Relaxed structures from a DFT study of interstitial H in amorphous In-Ga-Zn oxide (In:Ga:Zn = 1:1:4)

They can include metastable forms and reference structures, such as a clean host or a free molecule. Learned potentials proposed many of the starting structures, and made any amorphous part.

A periodic cell (Ga12HIn12O84Zn48, charge +1), relaxed in r2SCAN:
157
Lattice="12.5209 0 0 0 12.5209 0 0 0 12.5209" pbc="T T T"
O 5.965 4.446 0.065
Ga 7.531 7.608 0.174
Zn 11.961 8.054 0.158
O 8.747 8.978 0.242
Zn 7.736 10.595 0.193
Zn 11.165 2.082 0.27
O 5.865 8.345 0.429
O 3.057 3.667 0.466
In 9.878 5.279 0.567
O 5.279 1.077 0.673
Ga 3.678 1.941 0.808
O 8.448 3.751 0.844
In 2.132 9.474 1.028
O 0.388 2.679 1.144
In 1.066 0.542 1.301
O 0.807 5.45 1.275
O 8.228 6.476 1.496
O 10.981 11.247 1.932
O 10.431 1.698 2.048
In 6.698 4.653 1.979
O 12.461 8.551 1.952
O 7.433 11.237 1.985
In 9.276 12.438 2.005
Zn 6.282 0.321 2.096
O 1.881 11.232 2.063
Ga 12.422 4.175 2.218
In 4.982 7.996 2.235
O 2.945 8.064 2.325
O 2.852 1.359 2.394
Zn 1.29 6.93 2.418
O 10.706 4.812 2.477
Zn 8.924 2.834 2.573
Ga 11.344 9.721 2.796
Zn 8.653 7.704 2.929
O 7.854 1.172 2.962
O 5.418 6.094 2.956
O 5.046 3.397 3.128
Zn 3.232 12.004 3.179
O 6.721 8.47 3.389
O 0.422 0.621 3.502
O 7.995 4.219 3.604
O 9.656 9.263 3.567
Zn 7.648 10.148 3.555
O 5.006 0.113 3.696
Zn 11.392 1.745 3.83
Zn 1.804 2.111 3.806
O 0.346 3.364 3.838
Zn 4.324 4.938 4.116
Zn 9.721 5.206 4.126
Ga 4.93 1.929 4.172
O 0.658 6.574 4.188
O 12.199 10.061 4.441
Zn 6.63 6.837 4.519
O 8.63 6.741 4.646
Ga 0.576 11.686 4.653
Zn 8.264 0.932 4.887
O 9.882 2.073 4.897
O 7.646 11.37 5.024
O 2.419 11.586 5.047
Zn 0.245 8.201 5.081
O 4.749 9.81 5.073
O 3.283 2.02 5.238
Zn 5.709 11.502 5.214
O 6.367 2.128 5.34
Zn 7.023 3.968 5.267
In 0.455 4.841 5.317
O 2.787 4.87 5.319
Zn 10.243 9.368 5.415
H 5.326 9.139 5.464
O 5.677 5.438 5.596
O 10.906 4.926 5.746
Zn 3.027 9.866 5.998
O 12.252 12.432 6.102
O 1.771 8.459 6.243
Zn 9.888 3.329 6.345
O 11.215 8.014 6.331
Zn 3.181 0.305 6.426
Ga 2.772 3.366 6.439
Zn 2.52 6.636 6.375
Zn 8.394 6.432 6.548
O 0.918 3.117 6.748
O 8.225 4.458 6.676
O 5.105 0.079 6.782
O 8.147 0.683 6.914
O 6.835 7.651 6.874
Zn 8.143 11.215 6.939
Ga 6.418 1.361 7.051
O 9.986 10.455 7.06
O 0.893 5.843 7.229
Ga 5.567 6.336 7.241
Zn 0.396 1.349 7.341
O 3.982 7.159 7.436
In 11.251 6.215 7.468
Ga 11.559 11.414 7.503
O 3.476 10.468 7.848
O 2.193 0.738 8.036
Zn 0.775 8.408 7.979
O 6.731 10.65 8.131
O 9.774 2.776 8.199
O 3.193 3.667 8.175
O 9.326 6.754 8.181
O 0.279 10.304 8.166
Zn 9.62 0.905 8.284
O 6.286 2.593 8.317
Zn 10.167 8.714 8.311
Zn 7.905 3.616 8.426
Zn 6.918 8.708 8.505
Zn 5.01 11.503 8.515
O 11.626 0.456 8.579
Zn 1.903 11.325 8.599
Zn 3.737 8.662 8.671
In 1.159 4.32 8.788
O 6.073 5.514 8.821
Zn 5.007 3.879 8.968
O 11.61 4.846 9.05
O 11.751 7.735 9.042
O 2.022 8.438 9.513
O 8.684 9.078 9.541
Zn 8.327 6.113 9.648
O 9.04 12.167 9.569
O 5.366 8.583 9.758
Zn 7.762 10.81 9.835
In 2.945 1.704 9.923
O 4.348 0.058 10.05
In 10.45 3.507 10.083
O 1.035 2.629 10.206
O 8.481 4.257 10.228
Zn 12.449 0.563 10.432
Zn 11.907 6.332 10.426
Zn 5.572 6.723 10.422
O 1.336 11.544 10.439
Zn 0.687 9.633 10.507
O 4.357 3.107 10.603
O 1.199 5.501 10.615
Zn 2.341 7.103 10.921
O 10.466 1.664 10.985
Ga 8.923 0.668 11.077
O 7.384 6.8 11.095
Zn 9.757 8.674 11.119
O 7.371 1.577 11.195
O 3.966 6.138 11.245
O 6.513 11.062 11.307
Zn 5.796 0.476 11.366
Zn 3.03 11.732 11.442
Zn 5.216 9.547 11.482
O 11.441 9.643 11.455
Zn 7.385 3.417 11.716
O 10.638 6.878 11.838
Ga 4.289 4.46 11.884
O 11.282 4.082 11.989
O 2.567 0.988 12.146
In 1.069 4.001 12.111
O 1.282 8.303 12.07
O 3.656 10.214 12.337
O 12.177 0.278 12.359
Zn 11.081 11.208 12.448
O 9.219 12.001 12.456

A periodic cell (Ga12HIn12O84Zn48, charge +1), relaxed in HSE06:
157
Lattice="12.5209 0 0 0 12.5209 0 0 0 12.5209" pbc="T T T"
O 5.957 4.417 0.082
Ga 7.542 7.607 0.159
Zn 11.962 8.077 0.169
O 8.745 8.979 0.207
Zn 7.743 10.599 0.198
Zn 11.173 2.089 0.266
O 5.883 8.347 0.434
O 3.058 3.654 0.451
In 9.898 5.289 0.574
O 5.265 1.059 0.679
Ga 3.674 1.934 0.81
O 8.459 3.782 0.836
In 2.18 9.476 1.023
O 0.389 2.685 1.14
In 1.071 0.543 1.293
O 0.833 5.441 1.288
O 8.238 6.489 1.485
O 10.952 11.237 1.944
O 10.422 1.698 2.038
In 6.708 4.671 1.971
O 12.424 8.53 1.978
O 1.891 11.233 2.027
O 7.442 11.241 1.985
In 9.273 12.444 1.993
Zn 6.277 0.315 2.106
Ga 12.431 4.179 2.215
In 4.997 7.976 2.218
O 2.969 8.07 2.317
O 2.833 1.358 2.387
Zn 1.278 6.945 2.43
Zn 8.904 2.826 2.542
O 10.722 4.828 2.472
Ga 11.328 9.717 2.805
O 5.428 6.091 2.944
Zn 8.639 7.699 2.943
O 7.863 1.162 2.954
O 5.042 3.394 3.139
Zn 3.21 12.011 3.188
O 6.703 8.476 3.392
O 0.418 0.61 3.5
O 7.991 4.21 3.583
O 9.646 9.26 3.578
Zn 7.653 10.15 3.553
O 4.992 0.126 3.696
Zn 11.388 1.753 3.809
Zn 1.793 2.107 3.805
O 0.343 3.371 3.835
Zn 4.325 4.938 4.108
Zn 9.719 5.194 4.122
Ga 4.92 1.933 4.184
O 0.67 6.576 4.21
O 12.187 10.066 4.444
Zn 6.623 6.851 4.53
O 8.618 6.72 4.641
Ga 0.565 11.689 4.664
Zn 8.269 0.937 4.885
O 9.895 2.058 4.908
O 7.631 11.373 5.022
O 2.405 11.589 5.05
Zn 0.229 8.196 5.107
O 4.735 9.823 5.075
O 3.273 2.026 5.243
Zn 7.015 3.971 5.247
Zn 5.698 11.513 5.211
O 6.361 2.128 5.339
In 0.445 4.84 5.314
O 2.777 4.87 5.306
H 5.312 9.15 5.449
Zn 10.258 9.393 5.419
O 5.672 5.443 5.589
O 10.909 4.928 5.752
Zn 3.018 9.864 6.006
O 12.264 12.424 6.12
Zn 9.891 3.325 6.347
O 11.188 8.01 6.346
O 1.752 8.466 6.261
Zn 3.18 0.314 6.431
Ga 2.75 3.379 6.429
Zn 2.502 6.637 6.371
Zn 8.394 6.408 6.549
O 0.908 3.113 6.741
O 8.219 4.437 6.66
O 5.104 0.088 6.784
O 8.143 0.689 6.915
O 6.84 7.636 6.867
Zn 8.14 11.226 6.93
Ga 6.42 1.365 7.044
O 9.992 10.476 7.056
O 0.887 5.822 7.227
Ga 5.556 6.342 7.229
Zn 0.403 1.346 7.354
O 3.982 7.187 7.393
In 11.261 6.201 7.477
Ga 11.562 11.415 7.517
O 3.47 10.469 7.854
O 2.2 0.743 8.049
Zn 0.775 8.414 8.007
O 6.735 10.652 8.13
O 9.778 2.778 8.206
O 3.176 3.696 8.154
O 9.337 6.721 8.175
O 0.272 10.307 8.189
Zn 9.621 0.91 8.286
O 6.286 2.589 8.312
Zn 10.171 8.689 8.28
Zn 7.907 3.608 8.416
Zn 6.911 8.714 8.489
Zn 5.007 11.504 8.51
O 11.627 0.452 8.587
Zn 1.9 11.331 8.605
Zn 3.729 8.656 8.668
In 1.165 4.316 8.795
O 6.036 5.515 8.803
Zn 4.992 3.867 8.944
O 11.75 7.711 9.041
O 11.621 4.827 9.054
O 2.026 8.43 9.534
O 8.701 9.065 9.52
O 9.031 12.184 9.575
Zn 8.346 6.116 9.661
O 5.365 8.577 9.747
Zn 7.782 10.799 9.822
In 2.948 1.699 9.945
O 4.352 0.067 10.053
In 10.447 3.509 10.085
O 1.056 2.632 10.207
O 8.486 4.255 10.215
Zn 12.462 0.558 10.438
Zn 11.909 6.314 10.431
Zn 5.565 6.716 10.404
O 1.347 11.544 10.448
Zn 0.703 9.639 10.529
O 4.337 3.122 10.587
O 1.205 5.488 10.623
Zn 2.337 7.094 10.946
O 10.459 1.678 10.99
Ga 8.924 0.674 11.081
O 7.375 6.79 11.091
Zn 9.777 8.682 11.105
O 7.378 1.579 11.22
O 3.974 6.139 11.271
O 6.534 11.056 11.297
Zn 5.809 0.468 11.374
Zn 3.045 11.734 11.44
Zn 5.239 9.544 11.477
O 11.452 9.651 11.466
Zn 7.397 3.425 11.715
O 10.652 6.875 11.847
Ga 4.292 4.456 11.885
O 11.286 4.093 11.984
O 2.568 0.984 12.149
In 1.074 4.004 12.118
O 1.292 8.315 12.1
O 3.673 10.211 12.321
O 12.181 0.281 12.365
Zn 11.08 11.214 12.465
O 9.223 12.01 12.458

A periodic cell (Ga12In12O84Zn48), relaxed in r2SCAN:
156
Lattice="12.5209 0 0 0 12.5209 0 0 0 12.5209" pbc="T T T"
O 5.933 4.486 0.128
Zn 11.941 8.057 0.161
Zn 7.716 10.624 0.225
Zn 11.193 2.06 0.279
Ga 7.42 7.666 0.318
O 8.7 8.993 0.327
O 3.031 3.647 0.438
O 5.29 1.111 0.623
In 9.855 5.294 0.6
O 5.807 8.47 0.677
Ga 3.655 1.911 0.768
O 8.409 3.802 0.884
In 2.116 9.435 1.008
O 0.383 2.671 1.146
In 1.109 0.498 1.321
O 0.779 5.436 1.264
O 8.205 6.5 1.565
O 12.449 8.56 1.939
O 10.949 11.251 1.95
O 7.444 11.28 2.012
In 9.272 12.49 2.004
Zn 6.267 0.365 2.076
O 10.417 1.74 2.051
In 6.647 4.795 2.054
O 1.894 11.186 2.072
Ga 12.414 4.164 2.233
O 2.844 1.344 2.344
O 2.916 8.036 2.302
Zn 1.332 6.892 2.397
O 10.696 4.808 2.506
Zn 8.897 2.886 2.589
In 4.946 8.346 2.625
Ga 11.36 9.732 2.81
O 7.843 1.221 2.951
Zn 8.656 7.678 3.031
O 5.413 6.284 3.1
O 5.046 3.513 3.179
Zn 3.344 11.646 3.271
O 0.388 0.626 3.478
O 6.86 8.531 3.549
O 5.001 0.211 3.629
O 7.983 4.279 3.638
O 9.705 9.245 3.621
Zn 7.804 10.194 3.562
Zn 11.379 1.764 3.843
Zn 1.821 2.076 3.765
O 0.363 3.359 3.852
Ga 4.92 1.985 4.145
O 0.609 6.524 4.131
Zn 4.334 5.054 4.174
Zn 9.73 5.21 4.174
O 4.408 10.03 4.198
O 12.238 10.054 4.444
Zn 6.645 6.945 4.701
Ga 0.538 11.72 4.66
O 8.688 6.756 4.773
Zn 8.231 0.962 4.876
O 9.855 2.115 4.891
Zn 0.36 8.192 5.007
Zn 5.644 11.374 4.989
O 7.592 11.4 5.025
O 2.341 11.639 5.097
O 3.284 2.047 5.229
O 6.367 2.147 5.329
Zn 7.018 3.989 5.296
In 0.456 4.844 5.333
O 2.785 4.886 5.365
Zn 10.31 9.265 5.466
O 5.685 5.439 5.683
Zn 3.139 9.838 5.74
O 10.91 4.91 5.798
O 12.127 12.49 6.053
O 1.906 8.421 6.151
O 11.396 7.987 6.337
Zn 3.211 0.318 6.391
Zn 9.877 3.317 6.388
Zn 2.567 6.606 6.446
Ga 2.77 3.359 6.452
O 8.214 4.426 6.739
Zn 8.401 6.38 6.657
O 5.13 12.517 6.667
O 0.914 3.115 6.775
O 8.156 0.67 6.909
Zn 8.115 11.194 6.909
Ga 6.404 1.31 7.003
O 6.842 7.602 6.964
O 9.965 10.387 7.087
Zn 0.392 1.323 7.332
O 0.895 5.848 7.256
Ga 5.578 6.288 7.339
In 11.251 6.233 7.497
Ga 11.531 11.406 7.453
O 3.972 7.034 7.618
O 3.525 10.399 7.677
Zn 0.77 8.414 7.875
O 2.197 0.715 8.004
O 0.324 10.31 7.965
O 6.739 10.636 8.146
O 9.757 2.759 8.245
O 3.199 3.625 8.199
Zn 9.613 0.884 8.286
O 6.263 2.529 8.295
O 9.336 6.768 8.278
Zn 10.146 8.733 8.443
Zn 4.998 11.479 8.434
Zn 7.872 3.574 8.485
Zn 1.94 11.266 8.484
O 11.616 0.418 8.574
Zn 6.898 8.708 8.561
Zn 3.743 8.675 8.658
In 1.141 4.312 8.795
O 6.121 5.465 8.909
Zn 5.021 3.837 8.987
O 11.588 4.855 9.068
O 11.765 7.785 9.073
O 1.998 8.448 9.449
O 8.642 9.086 9.623
O 9.022 12.169 9.588
Zn 8.291 6.132 9.756
O 5.343 8.596 9.814
In 2.948 1.705 9.892
Zn 7.724 10.832 9.864
O 4.353 0.042 9.978
In 10.43 3.517 10.116
O 1.033 2.626 10.194
O 8.457 4.263 10.276
O 1.321 11.491 10.327
Zn 12.459 0.513 10.422
Zn 11.891 6.349 10.438
Zn 5.556 6.729 10.461
Zn 0.657 9.59 10.48
O 4.386 3.078 10.63
O 1.175 5.502 10.613
Zn 2.327 7.106 10.863
O 10.486 1.657 11
Ga 8.924 0.685 11.085
O 7.372 1.602 11.19
O 3.933 6.112 11.207
O 7.338 6.863 11.209
Zn 9.688 8.665 11.216
Zn 5.781 0.49 11.324
O 6.487 11.07 11.342
Zn 3.002 11.707 11.352
O 11.402 9.644 11.455
Zn 5.216 9.522 11.585
Zn 7.346 3.422 11.791
Ga 4.279 4.458 11.896
O 10.607 6.88 11.853
O 11.259 4.093 12.009
O 1.249 8.284 12.027
O 2.572 0.958 12.078
In 1.05 4 12.113
O 3.583 10.195 12.266
O 12.217 0.244 12.361
Zn 11.073 11.206 12.469
O 9.216 12.018 12.464

A periodic cell (Ga12In12O84Zn48), relaxed in HSE06:
156
Lattice="12.5209 0 0 0 12.5209 0 0 0 12.5209" pbc="T T T"
O 5.929 4.465 0.144
Zn 11.943 8.083 0.17
Zn 7.729 10.626 0.229
Zn 11.202 2.069 0.279
Ga 7.432 7.662 0.295
O 8.699 8.99 0.286
O 3.034 3.641 0.421
O 5.277 1.098 0.63
In 9.875 5.305 0.605
O 5.823 8.464 0.672
Ga 3.654 1.911 0.771
O 8.425 3.831 0.868
In 2.162 9.437 1
O 0.381 2.685 1.143
In 1.12 0.498 1.322
O 0.807 5.436 1.281
O 8.211 6.51 1.551
O 10.407 1.738 2.042
In 6.653 4.811 2.044
O 12.419 8.544 1.964
O 1.914 11.186 2.042
O 10.925 11.242 1.961
O 7.454 11.284 2.01
In 9.27 12.491 1.993
Zn 6.26 0.357 2.086
Ga 12.422 4.174 2.231
O 2.823 1.362 2.334
O 2.929 8.044 2.299
Zn 1.306 6.919 2.418
O 10.711 4.827 2.498
Zn 8.873 2.876 2.55
In 4.957 8.318 2.601
Ga 11.343 9.728 2.819
O 7.851 1.208 2.942
Zn 8.64 7.677 3.037
O 5.418 6.277 3.083
O 5.043 3.504 3.186
Zn 3.337 11.605 3.293
O 0.383 0.614 3.481
O 6.84 8.535 3.544
O 4.982 0.215 3.628
O 7.976 4.265 3.611
O 9.691 9.246 3.625
Zn 7.795 10.194 3.56
Zn 11.375 1.775 3.819
Zn 1.81 2.071 3.768
O 0.358 3.365 3.848
Ga 4.906 1.982 4.151
Zn 4.335 5.046 4.163
Zn 9.725 5.195 4.165
O 0.611 6.535 4.164
O 4.398 10.025 4.218
O 12.214 10.061 4.452
Zn 6.639 6.955 4.706
Ga 0.526 11.721 4.673
O 8.667 6.729 4.754
Zn 8.233 0.967 4.873
O 9.867 2.095 4.904
Zn 5.631 11.382 4.994
O 7.578 11.4 5.022
Zn 0.317 8.185 5.06
O 2.326 11.633 5.106
O 3.274 2.051 5.236
O 6.357 2.144 5.324
Zn 7.008 3.988 5.271
In 0.446 4.841 5.33
O 2.774 4.889 5.35
Zn 10.312 9.314 5.464
O 5.681 5.442 5.671
O 10.911 4.913 5.8
Zn 3.126 9.828 5.758
O 12.149 12.477 6.082
O 1.871 8.429 6.182
Zn 3.206 0.322 6.394
Zn 9.88 3.312 6.387
Ga 2.75 3.373 6.442
Zn 2.545 6.606 6.439
O 11.325 7.991 6.366
Zn 8.409 6.358 6.645
O 5.126 0.005 6.674
O 8.207 4.406 6.715
O 0.906 3.113 6.77
O 8.148 0.677 6.909
Zn 8.11 11.209 6.902
Ga 6.402 1.315 6.994
O 6.855 7.589 6.954
O 9.97 10.424 7.08
O 0.888 5.826 7.254
Ga 5.574 6.296 7.32
Zn 0.402 1.322 7.351
In 11.263 6.213 7.507
Ga 11.537 11.411 7.48
O 3.981 7.075 7.555
O 3.518 10.406 7.69
Zn 0.777 8.416 7.92
O 2.208 0.72 8.018
O 0.304 10.306 8.028
O 6.744 10.639 8.145
O 9.76 2.762 8.248
O 3.183 3.655 8.178
Zn 9.612 0.89 8.288
O 6.259 2.529 8.285
O 9.346 6.73 8.266
Zn 10.163 8.701 8.387
Zn 4.999 11.481 8.433
Zn 7.875 3.564 8.467
Zn 6.902 8.711 8.543
Zn 1.935 11.274 8.496
O 11.619 0.421 8.589
Zn 3.741 8.671 8.655
In 1.146 4.302 8.802
O 6.088 5.469 8.887
Zn 5.007 3.829 8.963
O 11.601 4.829 9.071
O 11.769 7.747 9.071
O 2.012 8.444 9.479
O 8.672 9.073 9.587
O 9.014 12.189 9.594
Zn 8.298 6.126 9.754
O 5.35 8.592 9.8
Zn 7.753 10.817 9.849
In 2.957 1.701 9.916
O 4.359 0.05 9.985
In 10.423 3.517 10.117
O 1.055 2.621 10.194
O 8.458 4.257 10.257
O 1.337 11.5 10.344
Zn 12.484 0.523 10.434
Zn 11.89 6.321 10.446
Zn 5.55 6.726 10.441
Zn 0.675 9.605 10.501
O 4.37 3.096 10.614
O 1.183 5.485 10.619
Zn 2.323 7.097 10.892
O 10.478 1.673 11.01
Ga 8.926 0.692 11.091
O 7.379 1.601 11.214
O 3.942 6.117 11.229
O 7.333 6.855 11.194
Zn 9.711 8.671 11.193
Zn 5.797 0.481 11.336
O 6.514 11.063 11.33
Zn 3.022 11.712 11.358
O 11.415 9.655 11.464
Zn 5.239 9.522 11.576
Zn 7.357 3.431 11.787
Ga 4.284 4.458 11.895
O 10.622 6.88 11.864
O 11.266 4.112 11.997
O 2.577 0.957 12.082
In 1.057 4.009 12.124
O 1.258 8.298 12.054
O 3.603 10.191 12.255
O 12.227 0.251 12.375
Zn 11.078 11.216 12.483
O 9.224 12.027 12.466

A periodic cell (Ga12HIn12O84Zn48, charge +1), relaxed in r2SCAN:
157
Lattice="12.5209 0 0 0 12.5209 0 0 0 12.5209" pbc="T T T"
O 5.91 4.492 0.143
Zn 11.946 8.108 0.139
Zn 7.621 10.651 0.248
Zn 11.17 2.094 0.321
O 3.022 3.585 0.354
Ga 7.381 7.673 0.357
O 8.634 9.023 0.38
O 5.196 0.917 0.583
In 9.895 5.356 0.659
O 5.726 8.4 0.679
Ga 3.625 1.865 0.755
In 2.289 9.526 0.798
O 8.431 3.875 0.933
O 0.376 2.676 1.157
In 1.113 0.46 1.295
O 0.797 5.438 1.259
O 8.197 6.524 1.595
O 10.911 11.239 1.947
O 12.268 8.427 1.975
O 1.93 11.16 2.01
O 7.417 11.286 2.046
In 9.237 12.483 2.028
Zn 6.247 0.379 2.081
O 10.381 1.737 2.072
In 6.634 4.816 2.077
O 2.888 8.113 2.192
O 2.807 1.334 2.329
Ga 12.442 4.182 2.255
Zn 1.278 6.988 2.33
O 10.725 4.83 2.541
Zn 8.875 2.891 2.604
In 4.905 8.337 2.648
Ga 11.302 9.711 2.804
O 7.807 1.238 2.976
O 5.371 6.279 3.092
Zn 8.655 7.7 3.056
O 5.032 3.496 3.175
Zn 3.328 11.633 3.27
O 0.361 0.595 3.477
O 6.831 8.525 3.546
O 4.978 0.224 3.639
Zn 7.779 10.187 3.59
O 7.979 4.287 3.651
O 9.67 9.271 3.683
Zn 11.363 1.767 3.847
Zn 1.789 2.042 3.761
O 0.346 3.34 3.866
O 0.669 6.507 4.104
Ga 4.894 1.988 4.173
Zn 4.299 5.039 4.159
Zn 9.721 5.221 4.186
O 4.405 10.033 4.194
O 12.235 10.036 4.415
Zn 6.635 6.947 4.697
Ga 0.524 11.696 4.658
O 8.685 6.766 4.79
Zn 8.234 0.958 4.891
O 9.857 2.104 4.937
Zn 0.391 8.189 4.922
Zn 5.637 11.391 4.98
O 7.582 11.411 5.041
O 2.33 11.628 5.094
O 3.239 2.019 5.234
Zn 7.003 4.006 5.288
In 0.42 4.849 5.321
O 2.754 4.861 5.349
O 6.302 2.196 5.398
Zn 10.349 9.255 5.499
O 5.663 5.441 5.648
Zn 3.148 9.836 5.726
O 10.883 4.923 5.819
O 1.909 8.43 6.117
O 12.153 12.413 6.101
Zn 3.178 0.305 6.412
Ga 2.698 3.341 6.425
Zn 9.844 3.325 6.427
Zn 2.537 6.593 6.407
O 11.504 8.016 6.358
O 5.108 0.003 6.662
O 8.177 4.446 6.748
Zn 8.395 6.39 6.672
O 0.852 3.089 6.783
O 8.126 0.672 6.912
Zn 8.113 11.187 6.917
Ga 6.386 1.31 7.024
O 6.828 7.582 6.964
O 9.966 10.37 7.132
O 0.878 5.832 7.248
Zn 0.36 1.295 7.338
Ga 5.558 6.274 7.303
In 11.261 6.259 7.497
Ga 11.519 11.392 7.517
O 3.944 6.989 7.582
O 3.518 10.376 7.693
Zn 0.743 8.41 7.787
O 2.148 0.646 8.042
O 6.742 10.604 8.141
O 3.107 3.596 8.177
O 0.269 10.296 8.171
Zn 9.543 0.917 8.304
O 9.658 2.796 8.29
O 9.365 6.846 8.263
O 6.247 2.443 8.445
Zn 5.009 11.446 8.391
Zn 7.78 3.757 8.527
Zn 10.14 8.781 8.509
Zn 1.963 11.208 8.533
O 11.533 0.435 8.584
Zn 3.729 8.62 8.628
Zn 6.912 8.689 8.551
In 1.09 4.277 8.787
O 6.081 5.345 8.827
Zn 4.854 3.874 8.889
O 11.558 4.871 9.068
O 11.768 7.835 9.136
O 1.975 8.401 9.387
O 8.839 12.251 9.611
O 5.341 8.46 9.748
O 8.611 9.1 9.676
O 4.545 0.189 9.852
Zn 8.529 6.355 9.9
Zn 7.618 10.842 9.917
In 2.822 1.524 9.993
In 10.391 3.542 10.127
O 0.961 2.572 10.21
Zn 5.883 1.53 10.287
O 8.493 4.44 10.272
Zn 0.5 9.466 10.323
Zn 12.302 0.688 10.438
Zn 5.604 6.602 10.393
O 1.215 11.525 10.35
Zn 11.878 6.346 10.45
O 4.424 2.968 10.577
O 1.152 5.475 10.602
Zn 2.319 7.072 10.804
O 10.466 1.674 11.019
Ga 8.877 0.727 11.127
O 3.924 6.002 11.063
H 1.843 11.65 11.082
O 7.458 1.84 11.22
O 7.321 6.846 11.249
Zn 9.647 8.741 11.293
O 6.362 10.941 11.376
Zn 5.181 9.305 11.514
O 11.368 9.68 11.463
Zn 7.455 3.674 11.802
O 10.569 6.904 11.831
Zn 4.556 12.024 11.835
Ga 4.289 4.402 11.856
O 2.651 0.807 12.042
O 11.236 4.112 12.021
O 1.257 8.304 11.985
O 3.638 10.338 12.007
In 1.014 4.013 12.127
O 12.19 0.273 12.368
Zn 11.042 11.243 12.478
O 9.154 12.04 12.477

A periodic cell (Ga12HIn12O84Zn48, charge +1), relaxed in HSE06:
157
Lattice="12.5209 0 0 0 12.5209 0 0 0 12.5209" pbc="T T T"
O 5.909 4.472 0.158
Zn 11.953 8.126 0.158
Zn 7.636 10.646 0.249
Zn 11.177 2.104 0.321
O 3.023 3.569 0.331
Ga 7.394 7.663 0.333
O 8.636 9.014 0.345
O 5.184 0.91 0.589
Ga 3.615 1.852 0.749
In 9.911 5.363 0.66
O 5.743 8.386 0.672
In 2.33 9.532 0.8
O 8.446 3.899 0.92
O 0.373 2.692 1.153
In 1.116 0.452 1.3
O 0.827 5.436 1.274
O 8.203 6.529 1.582
O 12.23 8.407 2.006
O 1.942 11.159 1.992
O 10.887 11.23 1.954
O 7.426 11.29 2.041
In 9.235 12.486 2.012
Zn 6.239 0.37 2.088
O 10.371 1.735 2.063
In 6.64 4.832 2.07
O 2.905 8.123 2.191
O 2.781 1.347 2.313
Ga 12.449 4.191 2.252
Zn 1.272 7.001 2.352
O 10.741 4.852 2.531
Zn 8.85 2.879 2.571
In 4.917 8.313 2.624
Ga 11.284 9.71 2.814
O 7.814 1.223 2.965
O 5.376 6.273 3.08
Zn 8.638 7.701 3.057
O 5.031 3.488 3.185
Zn 3.32 11.591 3.294
O 0.355 0.587 3.485
O 6.813 8.531 3.54
O 4.959 0.228 3.636
O 7.971 4.275 3.627
Zn 7.772 10.191 3.587
O 9.654 9.274 3.687
Zn 11.357 1.778 3.827
Zn 1.778 2.038 3.762
O 0.342 3.349 3.862
O 0.686 6.519 4.134
Ga 4.881 1.985 4.179
Zn 4.3 5.032 4.151
Zn 9.715 5.21 4.174
O 4.397 10.027 4.215
O 12.212 10.044 4.422
Zn 6.629 6.957 4.699
Ga 0.513 11.696 4.673
O 8.664 6.743 4.769
Zn 8.236 0.958 4.887
O 9.864 2.086 4.945
Zn 0.357 8.187 4.968
Zn 5.623 11.398 4.986
O 7.569 11.412 5.039
O 2.317 11.622 5.105
O 3.23 2.024 5.24
Zn 6.991 4.005 5.266
In 0.411 4.85 5.316
O 2.743 4.862 5.337
O 6.294 2.191 5.392
Zn 10.349 9.294 5.498
O 5.659 5.444 5.639
Zn 3.136 9.829 5.748
O 10.884 4.926 5.816
O 12.173 12.4 6.129
O 1.875 8.442 6.153
Zn 3.175 0.308 6.414
Zn 9.847 3.324 6.421
Ga 2.681 3.354 6.417
Zn 2.514 6.596 6.399
O 11.449 8.014 6.371
O 5.105 0.01 6.67
O 8.169 4.426 6.727
Zn 8.397 6.369 6.657
O 0.847 3.086 6.782
O 8.12 0.676 6.913
Zn 8.109 11.198 6.912
Ga 6.385 1.312 7.014
O 6.838 7.572 6.953
O 9.971 10.394 7.132
O 0.869 5.812 7.242
Ga 5.551 6.285 7.286
Zn 0.371 1.294 7.356
In 11.269 6.245 7.502
O 3.95 7.031 7.524
Ga 11.525 11.393 7.542
O 3.512 10.385 7.709
Zn 0.743 8.414 7.836
O 2.162 0.654 8.057
O 6.747 10.606 8.141
O 3.099 3.636 8.156
O 9.368 6.812 8.246
O 0.26 10.299 8.221
Zn 9.546 0.921 8.305
O 9.665 2.798 8.29
O 6.245 2.443 8.432
Zn 5.012 11.447 8.393
Zn 7.791 3.736 8.507
Zn 6.906 8.692 8.535
Zn 10.149 8.75 8.467
Zn 1.959 11.222 8.548
O 11.534 0.437 8.592
Zn 3.721 8.618 8.627
In 1.094 4.272 8.791
O 6.054 5.358 8.808
Zn 4.849 3.869 8.873
O 11.569 4.85 9.067
O 11.766 7.797 9.12
O 1.982 8.403 9.425
O 8.834 12.267 9.614
O 5.341 8.458 9.738
O 8.635 9.08 9.653
O 4.551 0.197 9.858
Zn 8.508 6.333 9.874
Zn 7.651 10.825 9.904
In 2.834 1.523 10.009
In 10.386 3.546 10.126
O 0.984 2.569 10.203
Zn 5.887 1.549 10.274
O 8.49 4.424 10.256
Zn 12.31 0.708 10.448
Zn 11.878 6.328 10.45
Zn 5.592 6.602 10.379
Zn 0.534 9.498 10.366
O 1.228 11.542 10.374
O 4.422 2.976 10.566
O 1.157 5.46 10.607
Zn 2.311 7.064 10.837
O 10.464 1.688 11.021
Ga 8.879 0.735 11.127
O 3.929 6.003 11.091
H 1.852 11.706 11.098
O 7.456 1.835 11.229
O 7.317 6.837 11.23
Zn 9.671 8.733 11.276
O 6.391 10.931 11.365
Zn 5.21 9.308 11.507
O 11.383 9.684 11.475
Zn 7.461 3.671 11.804
O 10.591 6.902 11.845
Zn 4.583 12.018 11.828
Ga 4.295 4.398 11.861
O 2.645 0.801 12.036
O 11.24 4.123 12.009
O 1.27 8.319 12.02
O 3.671 10.332 12.023
In 1.02 4.024 12.137
O 12.196 0.279 12.383
Zn 11.044 11.25 12.489
O 9.161 12.05 12.474
